Trigonal La2Y6Ge3Se5 from first principles

La2Y6Ge3Se5 was built from La8Ge3Se5 (R-3m; itself a constructed crystal) by replacing 75% of the La by Y in an ordered pattern.

How was it computed?
PBEsol: plane-wave DFT (VASP), gave the structure
PET-OMat-S: machine-learned potential, relaxed for itself

Computing times, on virtual CPUs of a shared Intel Xeon server
Method | k-points | One run
PBEsol (VASP) | 5×5×5 | 4.6 min on 16 CPUs
PET-OMat-S | n/a | under 1 s on 1 CPU
One run is the wall time to compute the 16-atom cell from scratch, at fixed geometry with those k-points, plus any analysis of its bands, orbitals and charges, which differs between methods.

The density of states is a broadened average over interpolated bands, and can be 20% or more from the value at the Fermi level itself.

Where are the atoms?
The crystal is trigonal (R-3m). Its primitive cell in fractional coordinates:
a, b, c = 8.272, 8.272, 8.272 Å; α, β, γ = 60.07°, 60.07°, 60.07°
Ge 0 0 0.5
Ge 0.5 0 0
Ge 0 0.5 0
Se 0 0 0
Se 0.5 0.5 0.5
Se 0.5 0.5 0
Se 0 0.5 0.5
Se 0.5 0 0.5
La 0.2494 0.2494 0.2494
La 0.7506 0.7506 0.7506
Y 0.25 0.7615 0.25
Y 0.75 0.2385 0.75
Y 0.25 0.25 0.7615
Y 0.75 0.75 0.2385
Y 0.7615 0.25 0.25
Y 0.2385 0.75 0.75

What is known of its stability?
At 0 K, PET-OMat-S finds no imaginary vibration at the zone centre. Its PBEsol energy of mixing from La8Ge3Se5 and Y8Ge3Se5 in the R-3m structure is +42 meV/atom.

What does the calculation predict?
Formation energy (eV/atom): PBEsol gives −1.564, PET-OMat-S gives −1.534
Volume per atom (Å³): PBEsol gives 25.05, PET-OMat-S gives 26.17
Bulk modulus (GPa): PET-OMat-S gives 65
Density of states within 0.4 eV of E_F (states/eV per atom): PBEsol gives 0.31

It has no band gap in PBEsol.